Relaxed structures from a DFT study of N on C's site at the C core of the basal 90° Shockley partial in SiC (P63mc)

They can include metastable forms and reference structures, such as a clean host or a free molecule. Learned potentials proposed many of the starting structures, and made any amorphous part.

The defect in the dipole's cell (C447NSi448, net moment 1 μB), relaxed in r2SCAN:
896
Lattice="19.5527 -20.1928 -1.5565 17.7566 20.1928 1.5522 0 0 12.3107" pbc="T T T"
Si 8.978 -2.37 -0.162
C 17.573 -17.966 -0.022
Si 19.364 -17.343 -0.019
C 19.451 -15.45 -0.018
Si 15.937 -14.796 -0.016
Si 21.24 -14.825 -0.019
C 15.969 -12.906 -0.014
C 21.282 -12.923 -0.018
Si 14.205 -12.275 -0.013
Si 19.511 -12.289 -0.015
Si 24.852 -12.315 -0.022
C 14.206 -10.403 -0.011
C 19.521 -10.397 -0.012
C 24.865 -10.402 -0.015
Si 12.431 -9.792 -0.012
Si 17.743 -9.766 -0.01
Si 23.084 -9.758 -0.013
Si 28.432 -9.765 -0.016
C 12.416 -7.92 -0.015
C 17.723 -7.874 -0.007
C 23.077 -7.847 -0.009
C 28.442 -7.835 -0.009
Si 8.882 -7.337 -0.025
Si 14.175 -7.285 -0.008
Si 19.492 -7.242 -0.007
Si 24.859 -7.201 -0.008
Si 30.234 -7.208 -0.018
C 8.886 -5.48 -0.045
C 14.137 -5.408 -0.003
C 19.44 -5.352 -0.004
C 24.83 -5.288 -0.003
C 30.259 -5.291 -0.023
Si 10.649 -4.884 -0.007
Si 5.405 -4.796 -0.024
Si 15.881 -4.75 -0.001
Si 21.204 -4.707 -0.006
Si 32.079 -4.691 -0.015
Si 26.619 -4.62 0.031
C 10.655 -3.055 0.01
C 5.479 -2.909 -0.027
C 15.784 -2.859 0.007
C 21.09 -2.811 -0.008
C 32.16 -2.785 -0.022
Si 14.001 -2.255 0.011
Si 3.763 -2.233 -0.015
Si 19.271 -2.198 0
Si 24.643 -2.116 0.013
Si 30.372 -2.109 -0.032
C 13.802 -0.368 0.032
C 3.94 -0.337 -0.003
C 19.061 -0.312 0.003
C 35.998 -0.304 -0.016
Si 5.755 0.235 0.046
C 26.564 -2.685 0.091
Si 12.011 0.227 0.077
Si 27.168 0.538 0.37
Si 9.431 0.199 1.254
C 8.066 -2.939 1.403
Si 25.078 0.536 1.405
C 8.957 2.077 1.428
C 20.224 -17.98 1.523
Si 22.033 -17.363 1.523
C 22.116 -15.467 1.52
C 16.803 -15.433 1.521
Si 23.917 -14.856 1.515
Si 18.581 -14.809 1.52
C 13.324 -12.882 1.527
C 18.622 -12.913 1.523
C 23.952 -12.944 1.519
Si 16.856 -12.282 1.524
Si 22.178 -12.298 1.521
C 11.549 -10.409 1.528
C 16.861 -10.399 1.527
C 22.191 -10.397 1.525
C 27.539 -10.413 1.523
Si 9.772 -9.802 1.526
Si 15.085 -9.777 1.529
Si 20.409 -9.763 1.527
Si 25.76 -9.758 1.524
C 9.767 -7.937 1.515
C 15.066 -7.895 1.53
C 20.393 -7.863 1.531
C 25.762 -7.835 1.529
Si 11.536 -7.33 1.528
Si 16.827 -7.258 1.532
Si 22.169 -7.227 1.53
Si 27.549 -7.191 1.534
C 11.521 -5.474 1.533
C 6.261 -5.432 1.512
C 16.777 -5.372 1.537
C 22.121 -5.332 1.533
C 27.556 -5.27 1.546
Si 8.026 -4.829 1.471
Si 13.252 -4.792 1.536
Si 18.531 -4.727 1.536
Si 23.894 -4.677 1.535
Si 29.383 -4.658 1.531
C 2.883 -2.864 1.53
C 13.187 -2.902 1.549
C 18.418 -2.834 1.539
C 23.777 -2.782 1.537
C 29.453 -2.76 1.53
Si 6.35 -2.279 1.498
Si 11.419 -2.32 1.541
Si 16.616 -2.218 1.549
Si 21.941 -2.175 1.536
Si 33.113 -2.174 1.521
N 6.341 -0.506 1.532
C 1.321 -0.316 1.539
C 21.695 -0.292 1.534
C 33.353 -0.281 1.495
Si 3.12 0.303 1.544
Si 19.897 0.329 1.546
Si 35.153 0.336 1.516
Si 29.922 0.394 1.521
C 3.34 2.193 1.535
C 19.726 2.222 1.547
Si 10.751 2.746 1.526
Si 5.169 2.794 1.526
Si 21.469 2.867 1.543
Si 31.854 2.894 1.539
C 5.244 4.692 1.529
C 10.685 4.65 1.536
C 16.068 4.712 1.546
C 21.396 4.752 1.547
C 31.918 4.78 1.539
Si 7.053 5.298 1.512
Si 12.468 5.31 1.544
Si 17.838 5.356 1.545
Si 28.424 5.46 1.547
C 7.076 7.222 1.528
C 12.442 7.222 1.543
C 17.798 7.252 1.544
C 23.119 7.287 1.548
C 28.424 7.324 1.543
Si 10.653 7.848 1.54
Si 16.013 7.87 1.544
Si 21.342 7.892 1.545
Si 26.65 7.92 1.549
C 10.657 9.768 1.542
C 16.007 9.765 1.544
C 21.33 9.771 1.543
C 26.643 9.781 1.541
Si 14.229 10.401 1.543
Si 19.559 10.4 1.542
Si 24.868 10.392 1.541
C 14.251 12.307 1.545
C 19.573 12.291 1.541
C 24.867 12.262 1.536
Si 16.039 12.929 1.543
Si 21.348 12.906 1.539
C 16.094 14.824 1.544
C 21.388 14.789 1.536
Si 17.889 15.451 1.542
C 17.999 17.347 1.544
Si 16.249 17.994 1.543
Si 27.66 -2.094 1.606
C 11.209 -0.429 1.594
C 16.398 -0.332 1.567
Si 14.575 0.281 1.595
C 14.383 2.175 1.56
C 30.08 2.288 1.555
C 24.909 2.388 1.552
Si 16.155 2.82 1.553
Si 26.66 2.994 1.602
C 26.663 4.849 1.573
Si 23.147 5.407 1.552
C 28.153 -0.24 1.736
C 8.792 -0.56 2.781
Si 8.884 -7.328 3.046
C 8.885 -5.463 3.024
Si 8.893 -2.38 2.97
Si 24.684 -2.12 3.045
C 24.411 -0.237 3.002
C 30.815 -0.25 3.011
Si 5.779 0.222 3.049
Si 32.558 0.36 3.046
C 6.075 2.107 3.03
Si 7.946 2.703 2.981
C 7.954 4.63 3.031
C 17.569 -17.964 3.058
Si 19.36 -17.34 3.059
C 19.449 -15.448 3.059
Si 15.947 -14.782 3.062
Si 21.238 -14.823 3.057
C 15.976 -12.897 3.064
C 21.281 -12.922 3.06
Si 14.208 -12.277 3.067
Si 19.51 -12.288 3.062
Si 24.855 -12.316 3.055
C 14.208 -10.405 3.068
C 19.52 -10.397 3.066
C 24.867 -10.403 3.062
Si 12.433 -9.796 3.067
Si 17.742 -9.768 3.067
Si 23.085 -9.759 3.064
Si 28.432 -9.764 3.064
C 12.421 -7.929 3.065
C 17.722 -7.875 3.071
C 23.077 -7.847 3.068
C 28.441 -7.834 3.073
Si 14.177 -7.286 3.069
Si 19.491 -7.243 3.071
Si 24.859 -7.202 3.068
Si 30.234 -7.208 3.074
C 14.139 -5.409 3.073
C 19.438 -5.353 3.075
C 24.833 -5.291 3.07
C 30.261 -5.291 3.082
Si 10.643 -4.853 3.061
Si 5.418 -4.79 3.056
Si 15.88 -4.748 3.078
Si 21.202 -4.709 3.073
Si 32.086 -4.698 3.071
Si 26.622 -4.622 3.075
C 10.632 -2.984 3.075
C 5.509 -2.9 3.054
C 15.779 -2.855 3.087
C 21.083 -2.816 3.074
C 32.179 -2.803 3.073
C 26.572 -2.689 3.078
Si 13.989 -2.251 3.099
Si 3.783 -2.234 3.068
Si 19.267 -2.199 3.079
Si 30.41 -2.113 3.066
C 3.965 -0.339 3.088
C 19.05 -0.315 3.078
C 35.99 -0.302 3.067
Si 0.491 0.321 3.083
Si 17.251 0.31 3.094
Si 22.555 0.361 3.052
C 11.66 2.112 3.101
C 17.072 2.204 3.089
C 22.354 2.248 3.084
C 32.706 2.255 3.071
C 27.524 2.378 3.147
Si 13.453 2.777 3.099
Si 18.826 2.844 3.083
Si 24.07 2.932 3.102
Si 34.48 2.87 3.069
Si 29.274 3 3.09
C 13.376 4.677 3.086
C 18.742 4.732 3.084
C 24.03 4.804 3.102
C 29.298 4.852 3.081
Si 9.758 5.272 3.071
Si 15.157 5.333 3.086
Si 20.501 5.377 3.084
Si 25.781 5.448 3.107
Si 31.068 5.437 3.079
C 9.757 7.202 3.078
C 15.122 7.237 3.084
C 20.463 7.266 3.083
C 25.769 7.315 3.092
Si 7.977 7.857 3.07
Si 13.333 7.858 3.083
Si 18.683 7.881 3.083
Si 23.994 7.909 3.086
Si 29.309 7.92 3.082
C 13.332 9.765 3.083
C 18.673 9.768 3.082
C 23.984 9.777 3.08
Si 11.552 10.416 3.081
Si 16.899 10.4 3.082
Si 22.213 10.399 3.08
C 11.568 12.341 3.084
C 16.919 12.299 3.082
C 22.221 12.282 3.077
Si 13.366 12.949 3.082
Si 18.7 12.921 3.08
Si 23.994 12.886 3.073
C 13.41 14.85 3.082
C 18.753 14.811 3.081
Si 20.538 15.435 3.078
Si 15.22 15.466 3.082
C 15.324 17.365 3.081
Si 18.902 17.981 3.085
C 13.708 -0.37 3.156
Si 11.823 0.21 3.209
Si 27.872 0.565 3.441
Si 8.426 0.222 4.389
C 8.082 -3.008 4.526
Si 29.965 0.54 4.469
C 8.804 2.09 4.53
C 20.225 -17.978 4.594
Si 22.033 -17.359 4.594
C 22.116 -15.465 4.593
C 16.801 -15.434 4.6
Si 23.919 -14.857 4.587
Si 18.58 -14.809 4.599
C 13.321 -12.889 4.606
C 18.621 -12.913 4.601
C 23.953 -12.944 4.592
Si 16.855 -12.281 4.604
Si 22.178 -12.298 4.597
C 11.55 -10.409 4.606
C 16.86 -10.398 4.607
C 22.192 -10.397 4.602
C 27.538 -10.413 4.6
Si 9.773 -9.805 4.6
Si 15.085 -9.776 4.607
Si 20.41 -9.762 4.605
Si 25.76 -9.757 4.602
C 9.767 -7.94 4.586
C 15.065 -7.892 4.61
C 20.395 -7.861 4.608
C 25.761 -7.833 4.607
Si 11.534 -7.329 4.598
Si 16.826 -7.257 4.61
Si 22.171 -7.224 4.608
Si 27.544 -7.181 4.612
C 11.518 -5.471 4.599
C 6.262 -5.447 4.591
C 16.776 -5.372 4.616
C 22.128 -5.326 4.61
C 27.534 -5.246 4.625
Si 8.032 -4.864 4.57
Si 13.257 -4.802 4.615
Si 18.53 -4.727 4.615
Si 23.905 -4.67 4.608
Si 29.338 -4.607 4.607
C 2.892 -2.86 4.608
C 13.197 -2.922 4.631
C 18.417 -2.834 4.619
C 23.811 -2.767 4.6
C 29.335 -2.632 4.602
Si 6.403 -2.29 4.593
Si 16.618 -2.218 4.626
Si 21.952 -2.173 4.606
Si 33.123 -2.175 4.603
C 6.625 -0.395 4.609
C 1.354 -0.316 4.626
C 16.412 -0.332 4.633
C 21.695 -0.292 4.583
C 33.354 -0.283 4.601
Si 3.175 0.3 4.642
Si 19.895 0.328 4.607
Si 35.151 0.337 4.609
Si 25.118 0.388 4.601
C 3.365 2.188 4.618
C 14.4 2.178 4.633
C 19.721 2.221 4.621
C 24.957 2.286 4.634
C 30.137 2.391 4.618
Si 10.689 2.686 4.615
Si 5.204 2.764 4.606
Si 16.163 2.824 4.628
Si 21.463 2.867 4.62
Si 31.887 2.937 4.613
C 10.658 4.619 4.618
C 5.258 4.674 4.604
C 16.073 4.714 4.624
C 21.393 4.753 4.623
C 26.661 4.836 4.649
C 31.938 4.809 4.615
Si 7.064 5.287 4.589
Si 12.454 5.294 4.622
Si 17.841 5.358 4.623
Si 23.14 5.42 4.628
Si 28.424 5.449 4.63
C 7.08 7.216 4.605
C 12.436 7.214 4.621
C 17.8 7.253 4.622
C 23.115 7.295 4.625
C 28.425 7.318 4.623
Si 10.652 7.851 4.617
Si 16.014 7.87 4.621
Si 21.34 7.895 4.622
Si 26.651 7.918 4.627
C 10.657 9.77 4.619
C 16.007 9.766 4.62
C 21.329 9.773 4.619
C 26.643 9.779 4.617
Si 14.229 10.403 4.62
Si 19.559 10.402 4.62
Si 24.869 10.393 4.617
C 14.251 12.311 4.621
C 19.575 12.293 4.619
C 24.869 12.266 4.61
Si 16.04 12.931 4.62
Si 21.351 12.909 4.617
C 16.094 14.825 4.62
C 21.396 14.794 4.615
Si 17.89 15.452 4.62
C 17.999 17.35 4.623
Si 16.248 17.994 4.622
Si 11.43 -2.377 4.652
Si 27.379 -2.065 4.673
Si 14.602 0.284 4.654
Si 26.667 2.975 4.675
C 26.893 -0.232 4.799
C 11.035 -0.548 4.881
C 9.497 -0.556 5.633
Si 8.986 -2.388 6.012
C 17.572 -17.965 6.131
Si 19.362 -17.34 6.132
C 19.451 -15.448 6.135
Si 15.936 -14.795 6.139
Si 21.24 -14.822 6.133
C 15.969 -12.905 6.141
C 21.282 -12.921 6.137
Si 14.205 -12.276 6.143
Si 19.511 -12.288 6.139
Si 24.852 -12.313 6.133
C 14.206 -10.403 6.145
C 19.521 -10.396 6.143
C 24.865 -10.402 6.14
Si 12.43 -9.793 6.146
Si 17.743 -9.766 6.145
Si 23.084 -9.758 6.142
Si 28.432 -9.764 6.14
C 12.415 -7.921 6.145
C 17.723 -7.874 6.148
C 23.077 -7.847 6.146
C 28.441 -7.834 6.146
Si 8.886 -7.353 6.126
Si 14.174 -7.285 6.15
Si 19.492 -7.242 6.148
Si 24.858 -7.2 6.147
Si 30.234 -7.208 6.137
C 8.895 -5.506 6.104
C 30.259 -5.291 6.132
Si 10.652 -4.893 6.15
Si 5.414 -4.804 6.129
Si 21.204 -4.707 6.149
Si 32.079 -4.691 6.14
C 5.502 -2.915 6.123
C 21.09 -2.811 6.148
C 32.159 -2.785 6.133
Si 3.795 -2.235 6.149
Si 30.371 -2.109 6.123
C 24.234 -0.261 6.105
C 36.004 -0.304 6.139
C 30.635 -0.217 6.075
Si 22.491 0.352 6.132
Si 32.488 0.371 6.118
C 32.693 2.256 6.149
Si 7.957 2.726 6.106
Si 34.475 2.868 6.15
C 7.958 4.645 6.133
Si 7.977 7.859 6.148
C 14.136 -5.408 6.157
C 19.44 -5.352 6.152
C 24.83 -5.288 6.153
Si 15.88 -4.75 6.157
Si 26.619 -4.62 6.186
C 10.664 -3.064 6.171
C 15.783 -2.858 6.167
C 26.564 -2.685 6.246
Si 13.999 -2.255 6.174
Si 19.27 -2.198 6.155
Si 24.643 -2.116 6.168
C 13.796 -0.368 6.199
C 4.061 -0.344 6.197
C 19.06 -0.312 6.158
Si 5.94 0.241 6.229
Si 0.493 0.323 6.151
Si 17.247 0.311 6.174
C 6.102 2.135 6.167
C 11.693 2.118 6.158
C 17.07 2.204 6.169
C 22.346 2.248 6.154
C 27.512 2.355 6.226
Si 13.468 2.792 6.164
Si 18.826 2.842 6.163
Si 24.065 2.936 6.156
Si 29.265 2.948 6.173
C 13.383 4.687 6.162
C 18.742 4.731 6.162
C 24.027 4.806 6.16
C 29.291 4.821 6.167
Si 9.761 5.281 6.151
Si 15.161 5.338 6.161
Si 20.501 5.375 6.162
Si 25.781 5.446 6.181
Si 31.061 5.426 6.157
C 9.759 7.208 6.155
C 15.124 7.24 6.16
C 20.464 7.265 6.161
C 25.769 7.314 6.168
Si 13.335 7.858 6.158
Si 18.684 7.881 6.16
Si 23.994 7.908 6.163
Si 29.309 7.921 6.16
C 13.334 9.764 6.158
C 18.673 9.768 6.159
C 23.984 9.776 6.157
Si 11.555 10.412 6.159
Si 16.899 10.4 6.159
Si 22.212 10.397 6.157
C 11.574 12.33 6.162
C 16.919 12.299 6.159
C 22.22 12.278 6.154
Si 13.368 12.947 6.162
Si 18.701 12.922 6.158
Si 23.993 12.877 6.15
C 13.416 14.846 6.164
C 18.755 14.812 6.157
Si 20.541 15.436 6.156
Si 15.223 15.465 6.161
C 15.33 17.363 6.162
Si 18.911 17.982 6.163
Si 12.001 0.224 6.257
Si 27.168 0.539 6.525
Si 9.428 0.203 7.417
C 8.075 -3.033 7.541
Si 8.033 -4.879 7.623
C 33.351 -0.281 7.647
Si 25.078 0.536 7.56
C 8.971 2.095 7.59
C 20.22 -17.979 7.671
Si 22.028 -17.358 7.67
C 22.114 -15.464 7.672
C 16.803 -15.433 7.676
Si 23.916 -14.854 7.668
Si 18.581 -14.808 7.675
C 13.325 -12.883 7.682
C 18.622 -12.913 7.678
C 23.952 -12.942 7.673
Si 16.856 -12.282 7.679
Si 22.177 -12.297 7.676
C 11.549 -10.411 7.685
C 16.861 -10.399 7.682
C 22.191 -10.396 7.68
C 27.539 -10.412 7.678
Si 9.773 -9.806 7.682
Si 15.085 -9.777 7.684
Si 20.409 -9.763 7.683
Si 25.76 -9.758 7.679
C 9.767 -7.941 7.673
C 15.066 -7.895 7.687
C 20.393 -7.863 7.686
C 25.762 -7.835 7.685
Si 11.533 -7.327 7.689
Si 16.827 -7.258 7.688
Si 22.169 -7.227 7.686
Si 27.548 -7.191 7.689
C 6.258 -5.452 7.669
C 11.515 -5.467 7.698
C 16.777 -5.372 7.694
C 22.121 -5.332 7.689
C 27.556 -5.27 7.701
Si 13.248 -4.789 7.696
Si 18.531 -4.727 7.692
Si 23.894 -4.677 7.69
Si 29.383 -4.658 7.686
C 2.888 -2.868 7.68
C 13.177 -2.899 7.713
C 18.419 -2.833 7.696
C 23.778 -2.782 7.692
C 29.452 -2.76 7.685
Si 6.378 -2.357 7.676
Si 11.407 -2.313 7.705
Si 16.617 -2.217 7.706
Si 21.942 -2.175 7.691
Si 33.112 -2.174 7.675
C 1.339 -0.316 7.686
C 16.4 -0.331 7.723
C 21.696 -0.292 7.689
Si 3.15 0.303 7.695
Si 19.897 0.329 7.7
Si 35.15 0.337 7.666
Si 29.921 0.394 7.676
C 3.348 2.194 7.688
C 14.386 2.178 7.716
C 19.726 2.222 7.701
C 30.079 2.288 7.711
C 24.909 2.388 7.708
Si 5.179 2.791 7.684
Si 10.756 2.757 7.685
Si 16.157 2.822 7.708
Si 21.47 2.867 7.698
Si 31.854 2.894 7.694
C 5.247 4.692 7.683
C 10.689 4.659 7.693
C 16.069 4.713 7.702
C 21.396 4.752 7.702
C 26.663 4.849 7.729
C 31.918 4.78 7.695
Si 7.055 5.306 7.667
Si 12.471 5.315 7.7
Si 17.839 5.357 7.701
Si 23.147 5.407 7.707
Si 28.424 5.46 7.702
C 7.076 7.227 7.684
C 12.444 7.225 7.698
C 17.799 7.253 7.699
C 23.119 7.287 7.703
C 28.425 7.324 7.698
Si 10.654 7.852 7.696
Si 16.013 7.87 7.699
Si 21.342 7.891 7.7
Si 26.65 7.919 7.704
C 10.657 9.77 7.698
C 16.007 9.765 7.698
C 21.33 9.77 7.696
C 26.644 9.781 7.695
Si 14.229 10.401 7.699
Si 19.559 10.399 7.697
Si 24.867 10.389 7.695
C 14.251 12.308 7.7
C 19.574 12.291 7.696
C 24.867 12.257 7.689
Si 16.04 12.929 7.698
Si 21.349 12.904 7.694
C 16.095 14.824 7.699
C 21.393 14.787 7.691
Si 17.891 15.451 7.697
C 18.002 17.347 7.699
Si 16.252 17.994 7.698
Si 27.66 -2.094 7.762
C 11.18 -0.422 7.789
Si 14.58 0.285 7.752
Si 26.66 2.993 7.757
C 6.753 -0.523 7.894
C 28.152 -0.24 7.892
C 8.279 -0.531 8.658
Si 8.81 -2.359 9.083
Si 7.939 2.716 9.136
C 17.568 -17.965 9.212
Si 19.359 -17.342 9.211
C 19.449 -15.449 9.214
Si 15.947 -14.782 9.217
Si 21.237 -14.823 9.212
C 15.976 -12.898 9.22
C 21.281 -12.921 9.215
Si 14.207 -12.277 9.223
Si 19.51 -12.289 9.218
Si 24.854 -12.316 9.211
C 14.207 -10.405 9.224
C 19.521 -10.397 9.221
C 24.867 -10.403 9.218
Si 12.433 -9.795 9.223
Si 17.742 -9.768 9.223
Si 23.085 -9.759 9.22
Si 28.432 -9.764 9.22
C 12.42 -7.927 9.222
C 17.722 -7.876 9.226
C 23.077 -7.847 9.224
C 28.441 -7.834 9.229
Si 8.884 -7.337 9.207
Si 14.176 -7.285 9.225
Si 19.491 -7.243 9.226
Si 24.859 -7.202 9.224
Si 30.234 -7.208 9.23
C 8.88 -5.477 9.187
C 14.138 -5.408 9.229
C 19.439 -5.353 9.23
C 24.833 -5.291 9.225
C 30.261 -5.291 9.237
Si 5.408 -4.814 9.216
Si 10.621 -4.832 9.217
Si 15.879 -4.747 9.233
Si 21.203 -4.709 9.228
Si 32.086 -4.699 9.226
Si 26.622 -4.622 9.231
C 5.492 -2.937 9.219
C 10.577 -2.939 9.231
C 15.778 -2.854 9.243
C 21.085 -2.816 9.229
C 32.179 -2.804 9.228
C 26.572 -2.689 9.233
Si 3.779 -2.246 9.22
Si 19.269 -2.199 9.234
Si 24.684 -2.12 9.201
Si 30.41 -2.113 9.222
C 3.96 -0.348 9.238
C 19.053 -0.315 9.233
C 35.984 -0.302 9.213
C 24.411 -0.236 9.158
C 30.815 -0.25 9.166
Si 0.48 0.322 9.222
Si 17.255 0.312 9.248
Si 22.555 0.361 9.207
Si 32.557 0.36 9.201
C 6.062 2.128 9.21
C 17.074 2.205 9.244
C 22.354 2.248 9.239
C 32.706 2.255 9.226
Si 18.827 2.845 9.239
Si 34.48 2.87 9.223
Si 29.274 2.999 9.246
C 7.952 4.638 9.186
C 13.378 4.681 9.242
C 18.742 4.732 9.239
C 29.298 4.852 9.236
Si 9.757 5.276 9.226
Si 15.158 5.335 9.242
Si 20.501 5.377 9.239
Si 31.068 5.436 9.234
C 9.757 7.205 9.233
C 15.122 7.239 9.239
C 20.464 7.266 9.238
C 25.769 7.315 9.247
Si 7.977 7.859 9.227
Si 13.333 7.859 9.239
Si 18.684 7.88 9.238
Si 23.994 7.908 9.242
Si 29.309 7.919 9.238
C 13.332 9.766 9.239
C 18.673 9.767 9.236
C 23.984 9.775 9.235
Si 11.552 10.416 9.237
Si 16.899 10.4 9.237
Si 22.212 10.395 9.235
C 11.568 12.341 9.239
C 16.919 12.298 9.237
C 22.217 12.274 9.233
Si 13.365 12.949 9.237
Si 18.7 12.92 9.235
Si 23.991 12.873 9.228
C 13.41 14.85 9.237
C 18.753 14.809 9.235
Si 20.539 15.43 9.231
Si 15.219 15.466 9.236
C 15.322 17.364 9.234
Si 18.908 17.98 9.235
Si 13.988 -2.248 9.255
C 13.715 -0.366 9.313
Si 5.758 0.239 9.277
C 11.667 2.12 9.258
C 27.524 2.378 9.303
Si 13.457 2.783 9.256
Si 24.07 2.932 9.258
C 24.03 4.804 9.257
Si 25.782 5.448 9.263
Si 11.838 0.221 9.372
Si 27.872 0.565 9.597
Si 8.32 0.211 10.481
Si 29.966 0.54 10.625
C 20.221 -17.98 10.749
Si 22.026 -17.359 10.749
C 22.114 -15.465 10.749
Si 23.914 -14.852 10.745
C 23.952 -12.941 10.749
C 9.765 -7.936 10.749
C 11.511 -5.458 10.749
Si 8.021 -4.858 10.721
C 8.055 -2.997 10.673
C 21.696 -0.292 10.738
C 8.787 2.075 10.671
Si 7.059 5.286 10.746
C 16.802 -15.435 10.755
Si 18.581 -14.81 10.755
C 13.321 -12.889 10.761
C 18.622 -12.914 10.757
Si 16.856 -12.282 10.759
Si 22.177 -12.297 10.754
C 11.548 -10.409 10.761
C 16.861 -10.399 10.762
C 22.191 -10.396 10.758
C 27.538 -10.415 10.755
Si 9.773 -9.802 10.759
Si 15.086 -9.776 10.762
Si 20.41 -9.762 10.76
Si 25.76 -9.758 10.758
C 15.066 -7.893 10.764
C 20.395 -7.861 10.764
C 25.761 -7.833 10.763
Si 11.531 -7.322 10.752
Si 16.827 -7.257 10.765
Si 22.171 -7.224 10.763
Si 27.544 -7.181 10.768
C 6.256 -5.452 10.752
C 16.777 -5.373 10.77
C 22.128 -5.327 10.766
C 27.534 -5.246 10.78
Si 13.252 -4.799 10.768
Si 18.531 -4.727 10.769
Si 23.905 -4.67 10.763
Si 29.338 -4.607 10.763
C 2.877 -2.867 10.756
C 13.186 -2.918 10.781
C 18.419 -2.834 10.773
C 23.812 -2.767 10.756
C 29.335 -2.632 10.758
Si 11.417 -2.364 10.8
Si 6.366 -2.298 10.756
Si 16.621 -2.217 10.78
Si 21.953 -2.173 10.761
Si 33.123 -2.175 10.758
Si 27.379 -2.065 10.828
C 6.559 -0.404 10.839
C 1.317 -0.317 10.763
C 16.418 -0.331 10.787
C 33.353 -0.283 10.755
Si 3.116 0.304 10.77
Si 14.612 0.287 10.806
Si 19.896 0.329 10.762
Si 35.15 0.336 10.761
Si 25.118 0.388 10.756
C 3.346 2.192 10.765
C 14.403 2.18 10.788
C 19.721 2.221 10.777
C 24.956 2.286 10.789
C 30.138 2.391 10.774
Si 10.682 2.68 10.767
Si 5.184 2.78 10.764
Si 16.165 2.826 10.783
Si 21.463 2.867 10.775
Si 31.888 2.936 10.768
Si 26.667 2.975 10.831
C 10.652 4.615 10.772
C 5.249 4.683 10.763
C 16.074 4.715 10.779
C 21.394 4.754 10.778
C 26.661 4.836 10.804
C 31.938 4.809 10.771
Si 12.451 5.293 10.777
Si 17.842 5.358 10.778
Si 23.14 5.42 10.784
Si 28.424 5.449 10.786
C 7.079 7.215 10.761
C 12.435 7.213 10.776
C 17.8 7.253 10.777
C 23.115 7.295 10.78
C 28.425 7.317 10.779
Si 10.651 7.85 10.773
Si 16.014 7.871 10.777
Si 21.34 7.894 10.778
Si 26.651 7.918 10.783
C 10.657 9.769 10.775
C 16.007 9.765 10.776
C 21.328 9.771 10.775
C 26.644 9.779 10.775
Si 14.229 10.403 10.776
Si 19.557 10.399 10.775
Si 24.869 10.39 10.774
C 14.25 12.31 10.776
C 19.571 12.289 10.774
C 24.867 12.261 10.768
Si 16.039 12.93 10.775
Si 21.346 12.901 10.772
C 16.093 14.824 10.775
C 21.387 14.781 10.77
Si 17.888 15.451 10.773
C 17.996 17.348 10.772
Si 16.245 17.994 10.773
C 11.026 -0.534 11.012
C 26.893 -0.233 10.954
C 9.477 -0.553 11.7
C 30.637 -0.217 12.231
C 24.234 -0.261 12.261
Si 0.482 0.322 12.305
Si 17.248 0.311 12.33
Si 22.491 0.351 12.288
Si 32.491 0.37 12.274
C 6.062 2.118 12.324
C 11.691 2.118 12.308
C 17.071 2.204 12.325
C 22.345 2.247 12.31
C 32.694 2.256 12.305
Si 7.935 2.698 12.254
Si 13.468 2.793 12.318
Si 18.827 2.842 12.319
Si 24.064 2.936 12.311
Si 29.265 2.948 12.329
Si 34.477 2.867 12.306
C 7.949 4.628 12.286
C 13.382 4.686 12.316
C 18.742 4.73 12.318
C 24.027 4.806 12.315
C 29.291 4.821 12.322
Si 9.754 5.272 12.305
Si 15.161 5.338 12.316
Si 20.501 5.375 12.318
Si 25.781 5.446 12.336
Si 31.061 5.425 12.312
C 9.756 7.202 12.31
C 15.124 7.239 12.315
C 20.464 7.265 12.317
C 25.769 7.313 12.324
Si 7.976 7.857 12.304
Si 13.333 7.857 12.313
Si 18.683 7.88 12.316
Si 23.994 7.908 12.319
Si 29.309 7.921 12.315
C 13.333 9.763 12.314
C 18.672 9.767 12.315
C 23.984 9.776 12.314
Si 11.555 10.411 12.314
Si 16.898 10.399 12.315
Si 22.212 10.395 12.313
C 11.574 12.329 12.317
C 16.918 12.298 12.315
C 22.218 12.276 12.311
Si 13.368 12.947 12.317
Si 18.698 12.92 12.313
Si 23.991 12.874 12.308
C 13.416 14.846 12.319
C 18.75 14.809 12.312
Si 20.534 15.431 12.309
Si 15.222 15.465 12.315
C 15.33 17.363 12.315
Si 18.898 17.98 12.312
C 27.512 2.355 12.382
